Relaxed structures: amorphous P5Te50S45

A learned potential made each cell by melting and quenching, and DFT then relaxed it at 0 K.

A cell of the glass, with its volume free (P4S44Te49), relaxed in r2SCAN+rVV10:
97
Lattice="14.4395 0 0 0 14.4395 0 0 0 14.4395" pbc="T T T"
Te 6.755 6.931 0.099
S 9.032 7.673 0.188
Te 5.901 9.596 0.239
Te 13.096 13.424 0.228
S 5.653 2.204 0.433
S 0.837 2.605 0.813
S 2.447 13.996 0.835
Te 1.556 9.34 0.851
S 3.528 12.408 1.557
Te 9.218 0.915 1.68
Te 11 4.207 1.843
Te 7.543 13.113 1.867
S 4.144 6.786 1.968
Te 13.105 0.954 2.105
Te 8.166 4.74 2.416
Te 9.34 8.771 2.388
S 6.926 9.868 2.38
Te 2.386 1.819 2.495
Te 1.699 7.208 2.455
S 2.215 11.136 2.466
Te 4.781 4.588 2.574
S 11.921 7.743 2.812
Te 11.419 13.841 3.702
Te 7.724 2.404 3.867
S 13.639 4.689 4.046
S 2.193 3.838 4.185
S 4.469 0.315 4.383
S 13.549 12.892 4.645
Te 8.274 6.626 4.658
P 11.913 8.494 4.661
Te 4.997 10.99 4.68
Te 2.178 14.016 4.739
S 11.868 5.131 4.926
S 13.789 9.425 4.966
S 10.352 9.606 5.165
Te 4.856 7.831 5.343
Te 10.865 1.779 5.497
Te 4.849 4.85 5.465
S 7.388 13.616 5.636
S 2.449 7.915 5.701
Te 0.546 3.565 5.973
S 12.157 6.809 6.047
S 7.188 4.902 6.109
S 6.899 11.698 6.08
Te 2.813 11.659 6.242
Te 13.188 11.307 6.361
Te 5.514 0.576 6.582
Te 13.139 1.333 6.937
S 9.905 3.871 7.137
Te 2.296 1.449 7.379
S 11.651 13.691 7.795
Te 1.872 7.533 8.028
Te 9.146 7.451 8.387
Te 11.552 4.751 8.599
S 13.003 8.771 8.628
Te 4.852 7.951 8.797
Te 8.847 2.014 8.891
Te 3.972 4.239 8.979
Te 7.331 9.521 8.965
Te 1.31 10.093 9.049
S 10.329 10.794 8.974
Te 3.639 11.587 9.354
S 2.503 2.444 9.62
Te 7.62 5.633 9.816
P 11.9 9.896 9.814
S 6.939 13.639 9.8
S 5.146 0.552 9.95
Te 11.431 13.245 10.1
S 0.534 5.33 10.242
S 0.978 14.091 10.297
S 8.365 0.219 10.732
Te 10.535 3.133 10.708
S 13.052 11.437 10.709
Te 13.362 0.816 10.869
S 5.638 1.806 11.406
Te 3.929 7.665 11.427
S 11.07 8.652 11.377
Te 4.611 4.959 11.589
S 8.992 5.084 11.633
Te 7.241 9.473 11.781
S 3.767 11.162 11.839
P 0.12 6.149 11.938
S 14.435 8.31 12.064
S 1.698 13.67 12.195
S 12.6 5.525 12.367
S 1.852 11.646 12.43
Te 9.141 11.371 12.732
P 12.51 8.614 12.931
Te 4.325 0.867 13.385
Te 2.306 3.557 13.416
S 1.351 5.879 13.575
Te 10.637 14.112 13.613
Te 6.983 12.88 13.655
S 12.165 6.779 13.917
Te 8.075 2.693 14.075
S 10.605 3.376 14.07
S 12.425 10.057 14.194

A cell of the glass, with its volume free (P6S45Te50), relaxed in r2SCAN+rVV10:
101
Lattice="14.534 0 0 0 14.534 0 0 0 14.534" pbc="T T T"
Te 12.614 3.672 0.324
Te 1.132 12.868 0.779
Te 6.377 2.816 0.949
Te 13.808 9.45 1.14
Te 0.619 5.568 1.167
S 2.936 6.461 1.464
Te 3.679 13.974 1.455
Te 3.082 2.088 1.643
Te 13.829 1.615 1.765
Te 8.511 0.926 2.266
Te 9.967 4.731 2.352
Te 2.605 10.161 2.359
Te 12.563 11.586 2.383
S 7.024 13.708 2.741
S 8.913 8.672 2.821
Te 13.781 7.237 2.911
S 14.484 12.894 3.009
Te 7.718 6.229 3.081
Te 5.132 10.969 3.265
S 10.563 14.405 3.444
S 13.827 3.668 3.97
Te 6.119 3.924 3.975
Te 2.833 2.32 4.42
S 1.439 10.104 4.496
S 9.117 11.29 4.528
Te 5.386 7.943 4.561
S 1.098 0.724 4.725
P 8.916 9.254 4.734
Te 11.86 5.268 5.049
Te 13.362 1.794 5.348
Te 8.601 3.098 5.281
Te 1.403 7.797 5.254
Te 4.146 12.68 5.331
S 12.321 8.938 5.384
Te 6.602 13.945 5.353
S 9.836 14.379 5.355
Te 4.779 5.541 5.881
S 7.206 8.878 5.923
P 10.555 8.562 6.125
S 11.175 3.33 6.287
S 10.06 6.567 6.377
Te 10.3 12.155 6.525
Te 0.021 12.352 6.705
Te 0.537 5.064 6.995
S 4.25 9.346 7.055
S 3.689 0.383 7.278
S 2.993 7.83 7.345
S 12.946 13.948 7.488
Te 7.27 2.273 7.578
S 1.852 3.189 7.704
S 9.971 9.599 7.744
Te 14.46 1.5 8.211
Te 7.125 13.481 8.273
Te 7.727 6.274 8.405
Te 14.006 10.285 8.426
S 6.636 11.103 8.642
Te 2.116 14.183 8.782
S 0.547 6.435 8.97
Te 4.265 10.959 9.068
Te 8.922 3.918 9.256
S 12.755 3.982 9.647
S 12.009 7.299 9.57
S 5.81 6.738 9.757
Te 4.332 3.261 9.945
P 13.35 5.819 10.024
S 11.057 0.817 10.121
S 1.162 10.576 10.138
S 5.295 14.137 10.09
Te 11.259 13.029 10.454
S 14.136 13.574 10.787
Te 10.027 6.471 10.919
Te 2.686 1.398 11.145
Te 6.908 8.567 11.163
S 8.873 12.899 11.231
S 10.487 10.054 11.269
Te 7.681 1.734 11.64
P 0.44 11.941 11.639
Te 0.708 3.745 11.652
S 5.881 3.344 11.791
Te 4.38 9.478 11.76
S 14.004 6.057 11.974
Te 5.762 13.001 12.068
P 9.285 11.16 12.337
Te 11.87 2.122 12.377
S 2.176 12.415 12.548
S 13.597 10.934 12.718
S 3.641 5.803 12.767
Te 7.725 6.15 13.11
S 7.636 10.392 13.173
S 2.439 4.25 13.333
S 6.781 0.298 13.362
Te 11.489 6.672 13.384
Te 11.988 13.196 13.405
S 1.54 8.43 13.53
S 10.502 0.634 13.676
P 3.08 7.401 14.141
S 4.806 8.467 14.241
S 10.188 11.792 14.167
S 0.065 0.348 14.312
S 9.298 7.467 14.307
Te 8.819 3.694 14.435

A cell of the glass, with its volume free (P4S45Te50), relaxed in r2SCAN+rVV10:
99
Lattice="14.5216 0 0 0 14.5216 0 0 0 14.5216" pbc="T T T"
S 1.396 5.19 0.014
S 2.234 11.559 0.178
S 0.032 9.285 0.283
Te 11.885 0.447 0.688
S 3.311 8.411 0.738
Te 5.342 13.417 0.749
Te 9.405 13.564 0.921
Te 1.39 0.271 0.953
Te 10.648 10.214 1.1
S 2.96 2.009 1.528
S 7.893 0.688 1.649
Te 6.497 6.75 1.733
Te 6.898 11.326 1.705
Te 11.012 4.462 1.875
Te 4.231 5.158 2.474
S 11.081 2.189 2.579
S 14.459 3.837 2.819
Te 12.076 8.106 2.79
S 0.251 5.904 2.913
S 2.647 10.941 2.873
Te 8.555 5.201 3.082
Te 13.739 12.63 3.439
Te 10.394 12.162 3.458
Te 2.092 3.013 3.561
Te 6.485 2.392 3.702
Te 5.752 8.708 3.859
Te 1.948 12.93 3.92
Te 2.053 8.699 4.104
S 4.712 0.88 4.283
Te 7.413 12.282 4.271
S 13.549 6.579 4.37
Te 9.837 7.944 4.381
S 5.353 4.413 4.484
Te 13.156 0.879 4.672
Te 9.655 2.836 5.246
S 5.117 11.318 5.174
S 0.165 9.36 5.406
S 2.587 6.798 5.886
Te 10.729 10.218 5.855
Te 0.945 1.093 6.21
Te 12.218 3.289 6.166
S 4.983 0.397 6.348
Te 5.616 7.615 6.355
S 0.821 10.857 6.697
Te 13.336 12.193 6.688
Te 8.286 4.524 7.087
S 7.89 8.131 7.065
Te 8.173 10.626 7.08
S 5.491 11.02 7.097
Te 8.415 14.215 7.085
S 5.49 2.088 7.287
S 0.28 4.597 7.424
Te 10.82 6.184 7.551
S 1.939 7.542 7.637
Te 3.358 3.416 7.712
S 13.042 7.622 7.733
S 10.737 13.969 7.777
P 0.146 6.427 8.096
Te 1.534 13.848 8.347
Te 11.406 1.657 8.708
S 12.683 11.617 9.166
S 8.204 3.306 9.26
Te 4.52 5.237 9.309
Te 4.847 13.308 9.331
Te 7.565 13.141 9.713
Te 11.477 4.719 9.881
Te 14.076 9.973 10.143
S 0.152 6.561 10.227
S 4.662 0.97 10.408
S 5.893 9.279 10.44
S 9.079 4.607 10.519
Te 14.369 13.996 10.541
S 9.261 10.007 10.571
S 9.516 7.991 10.722
S 1.066 4.852 10.917
S 14.217 3.399 10.958
S 10.87 1.173 11.33
P 7.299 10.083 11.49
Te 1.377 11.586 11.528
Te 10.607 13.372 11.704
Te 4.357 4.03 11.848
S 1.676 0.563 11.89
Te 7.681 1.208 12.198
S 2.335 9.307 12.228
S 7.145 11.964 12.183
S 5.276 0.608 12.306
Te 6.796 5.279 12.682
P 9.531 7.983 12.852
Te 12.701 3.842 12.976
S 7.72 8.969 13.301
S 0.689 1.439 13.43
S 11.212 8.983 13.384
Te 12.623 12.725 13.463
S 9.423 6.147 13.578
Te 3.348 6.215 13.607
Te 13.829 6.212 13.731
S 4.052 11.948 13.817
Te 7.5 3.012 14.247
P 1.906 9.468 14.254

A cell of the glass, with its volume free (P6S45Te50), relaxed in r2SCAN+rVV10:
101
Lattice="14.5707 0 0 0 14.5707 0 0 0 14.5707" pbc="T T T"
S 13.515 11.383 0.246
Te 10.104 6.49 0.6
Te 5.269 3.694 0.741
Te 11.51 1.519 0.943
S 2.598 11.771 0.907
Te 7.824 2.887 1.042
Te 1.423 8.506 1.073
Te 12.034 8.45 1.115
S 3.494 0.33 1.687
Te 7.627 10.306 1.674
S 0.459 14.209 1.677
Te 2.403 5.922 1.785
Te 0.407 4.008 1.874
Te 5.764 13.904 2.014
Te 6.91 7.122 2.086
Te 3.813 9.675 2.156
P 2.225 13.305 2.212
Te 8.798 12.801 2.509
Te 11.175 3.605 2.659
S 4.722 7.417 3.063
S 9.546 9.251 3.054
Te 12.91 13.383 3.052
Te 8.27 3.399 3.715
S 13.552 11.252 3.653
S 13.867 5.792 4.042
S 13.853 1.138 4.147
S 2.257 12.749 4.121
S 5.783 3.255 4.497
S 2.527 2.1 4.746
Te 9.616 10.838 4.803
S 6.032 14.489 4.778
S 10.447 0.543 4.913
Te 7.513 6.846 4.863
S 2.655 5.208 5.115
S 9.751 5.973 5.109
S 11.497 13.452 5.204
Te 12.204 2.32 5.312
P 0.643 5.65 5.478
P 6.21 1.677 5.759
Te 3.659 10.427 5.759
Te 3.205 0.171 6.212
Te 11.05 7.747 6.227
Te 7.388 9.905 6.242
S 0.578 7.536 6.345
P 2.442 3.44 6.351
Te 14.508 11.51 6.399
S 8.006 1.934 6.646
S 0.335 4.011 6.729
S 4.163 8.266 6.687
Te 7.317 12.617 7.198
S 4.925 1.564 7.388
S 1.514 0.566 7.745
S 12.753 1.109 7.703
Te 12.339 10.68 7.844
S 10.843 3.836 8.027
Te 4.043 12.017 8.004
Te 5.243 5.085 8.096
Te 2.256 7.533 8.114
Te 9.292 8.205 8.236
Te 7.707 3.997 8.477
Te 11.114 13.284 8.5
P 11.398 2.139 8.898
Te 1.271 12.273 8.85
S 9.881 0.971 9.514
Te 14.281 6.022 9.495
S 3.714 3.968 9.64
Te 7.644 12.551 9.919
S 12.939 7.886 10.073
S 9.964 11.894 10.123
Te 10.779 6.626 10.249
S 0.838 10.282 10.243
S 8.072 5.816 10.384
S 12.706 2.519 10.523
S 4.998 0.286 10.683
S 3.915 7.211 10.917
Te 1.113 0.895 11.104
Te 13.454 11.339 11.157
S 6.45 9.358 11.678
Te 3.183 13.683 11.677
Te 4.372 4.822 11.813
S 10.3 8.494 11.843
Te 0.606 4.92 12.016
S 7.556 2.318 12.157
Te 11.244 2.884 12.433
P 4.909 8.284 12.372
Te 7.863 4.72 12.535
Te 5.201 1.838 12.691
S 3.539 9.869 12.885
S 7.886 12.552 13.1
S 1.788 8.962 13.183
S 14.264 12.399 13.169
Te 12.73 5.292 13.321
Te 8.472 8.001 13.251
S 0.368 1.142 13.364
S 11.145 13.56 13.441
S 5.201 7.057 13.923
S 13.645 7.756 14.031
Te 1.753 2.983 14.198
Te 11.155 11.11 14.314
Te 5.848 12.114 14.329
Te 9.105 14.295 14.443

A cell of the glass, with its volume free (P4S45Te50), relaxed in r2SCAN+rVV10:
99
Lattice="14.5087 0 0 0 14.5087 0 0 0 14.5087" pbc="T T T"
S 11.558 0.468 0.132
S 3.527 1.484 0.135
Te 5.173 3.239 0.351
Te 13.695 1.876 1.097
Te 9.534 2.787 1.306
Te 12.162 4.419 1.372
S 1.093 0.1 1.589
Te 7.542 8.983 1.582
S 1.245 3.379 1.752
P 2.415 1.657 1.926
Te 0.748 6.853 1.914
Te 6.803 1.79 2.056
Te 5.703 12.242 2.113
S 3.318 12.83 2.126
S 2.786 8.158 2.198
Te 9.005 11.236 2.271
Te 13.496 9.202 2.405
Te 4.51 6.446 2.524
Te 8.29 5.007 2.715
S 5.408 9.984 2.693
Te 12.508 11.863 3.346
S 13.25 0.882 3.377
Te 9.679 0.47 3.461
S 3.512 1.721 3.536
S 9.913 6.55 3.496
Te 12.204 5.455 4.039
S 2.775 12.777 4.097
S 11.649 1.637 4.311
S 1.571 11.119 4.336
S 5.73 7.256 4.441
Te 0.252 3.728 4.611
Te 6.927 3.473 4.767
Te 9.978 10.506 4.827
Te 6.622 13.214 4.922
S 14.311 11.856 5.045
Te 2.701 5.046 5.427
Te 9.521 13.479 6.002
S 5.072 6.53 6.237
Te 0.351 8.589 6.306
Te 7.571 10.046 6.429
Te 12.276 7.573 6.539
S 13.448 3.607 6.666
Te 7.564 5.327 6.841
S 9.647 1.39 6.921
Te 4.786 2.132 7.115
S 10 4.597 7.126
Te 3.876 9.979 7.224
Te 5.257 13.896 7.228
S 11.646 10.902 7.286
S 11.675 12.893 7.359
Te 1.642 6.469 7.526
S 0.324 2.528 7.761
Te 8.844 8.121 7.892
Te 2.23 11.99 8.16
S 11.059 1.34 8.329
Te 13.216 5.862 8.902
Te 6.369 3.24 9.115
S 10.178 4.434 9.153
Te 4.101 8.283 9.403
Te 10.251 10.178 9.392
Te 0.144 10.552 9.365
S 2.186 0.658 9.513
S 8.022 14.378 9.479
S 10.952 6.169 9.916
Te 13.795 2.812 9.964
S 2.749 4.596 9.968
S 8.249 12.687 10.54
Te 9.768 1.341 10.569
S 11.938 9.181 10.553
Te 4.162 13.926 10.743
S 14.417 7.062 10.785
S 14.384 12.31 10.948
Te 2.109 2.489 11.035
Te 5.223 10.293 10.953
S 7.863 7.028 11.089
S 11.448 14.266 11.301
Te 5.109 1.957 11.412
Te 4.258 5.404 11.697
S 7.876 3.879 12.031
Te 8.033 9.273 12.163
S 11.708 2.936 12.382
S 13.7 6.259 12.499
P 7.727 13.222 12.549
S 14.242 0.744 12.72
P 7.811 5.731 12.722
P 12.268 1.047 12.788
S 5.726 12.984 12.814
S 8.254 0.638 12.852
Te 1.326 12.077 12.947
S 0.515 4.814 13.078
Te 1.627 9.237 13.077
Te 4.314 9.476 13.482
S 8.787 11.835 13.53
S 9.712 5.904 13.643
Te 2.393 6.196 13.889
S 6.361 6.226 14.008
Te 9.949 8.229 14.239
Te 12.827 10.074 14.375
S 13.959 12.194 14.479

A cell of the glass, with its volume free (P6S45Te50), relaxed in r2SCAN+rVV10:
101
Lattice="14.6281 0 0 0 14.6281 0 0 0 14.6281" pbc="T T T"
S 3.914 14.493 0.163
Te 8.002 10.786 0.42
Te 0.475 6.272 0.95
P 1.601 2.737 1.117
S 4.261 7.264 1.113
Te 10.049 14.177 1.086
S 14.501 3.92 1.362
S 10.579 3.504 1.72
S 7.415 6.314 1.792
Te 6.999 2.776 1.854
S 3.195 3.939 1.911
S 1.347 1.058 2.124
Te 4.679 13.331 2.22
Te 2.632 11.54 2.335
P 5.773 7.336 2.405
Te 11.912 10.177 2.479
S 0.373 9.198 2.704
S 6.116 9.31 2.939
Te 9.409 11.378 2.887
Te 12.92 12.903 2.855
Te 4.599 2.395 3.13
Te 10.944 5.509 3.087
Te 10.289 1.765 3.386
Te 12.99 1.255 3.871
S 1.45 12.979 3.945
S 7.385 14.519 3.917
Te 8.341 8.965 4.126
Te 8.45 5.564 4.24
S 5.205 6.27 4.221
S 0.725 6.351 4.154
P 0.871 8.446 4.487
S 2.858 9.045 4.781
S 10.96 8.105 5.149
S 5.178 12.192 5.062
Te 12.217 12.166 5.387
P 6.685 13.408 5.401
S 5.851 7.395 5.769
S 1.002 5.357 5.882
S 14.286 9.014 5.987
Te 3.358 4.388 6.052
Te 1.087 11.968 6.079
S 8.439 12.399 6.123
Te 12.027 0.148 6.403
Te 7.292 2.085 6.354
S 9.598 5.209 6.623
S 12.934 3.174 6.67
P 10.783 6.863 6.705
Te 7.636 10.3 6.904
S 6.114 0.061 7.025
Te 0.501 1.731 6.958
S 12.818 6.372 7.021
Te 3.711 8.298 6.959
S 5.907 3.719 7.223
Te 2.319 13.879 7.677
S 2.233 3.168 7.806
S 12.775 4.622 8.093
Te 1.247 9.373 8.302
S 9.948 7.808 8.411
Te 9.428 2.157 8.473
S 10.775 9.714 8.592
S 11.427 13.242 8.687
S 6.186 8.288 9.164
S 7.167 11.554 9.156
Te 9.415 14.302 9.501
S 0.176 7.578 9.586
S 4.103 10.981 9.635
S 12.402 9.673 9.812
Te 13.37 0.356 9.907
Te 1.563 5.648 9.921
P 5.992 10.094 9.934
Te 0.758 13.125 9.924
S 2.783 9.584 10.322
Te 5.151 5.391 10.367
Te 5.183 2.638 10.592
S 0.486 2.045 10.757
Te 11.634 3.295 10.944
Te 7.945 5.751 10.879
Te 11.3 6.331 11.18
S 5.193 14.108 11.257
Te 10.837 9.186 11.935
S 6.552 10.242 11.968
Te 2.662 6.207 12.362
S 13.865 12.425 12.478
Te 9.778 2.124 12.706
Te 14.147 3.036 12.675
Te 14.621 10.144 12.661
S 3.315 11.402 12.925
S 0.331 6.603 13.239
Te 5.617 2.849 13.282
Te 8.226 4.435 13.31
Te 5.196 13.078 13.272
Te 5.585 8.537 13.514
Te 9.666 12.402 13.52
S 12.606 9.331 13.626
S 1.914 2.523 13.749
Te 11.115 5.779 13.877
Te 12.679 0.904 14.178
S 3.67 10.002 14.297
Te 9.61 8.17 14.437
Te 0.129 13.765 14.401
Te 7.557 0.783 14.579
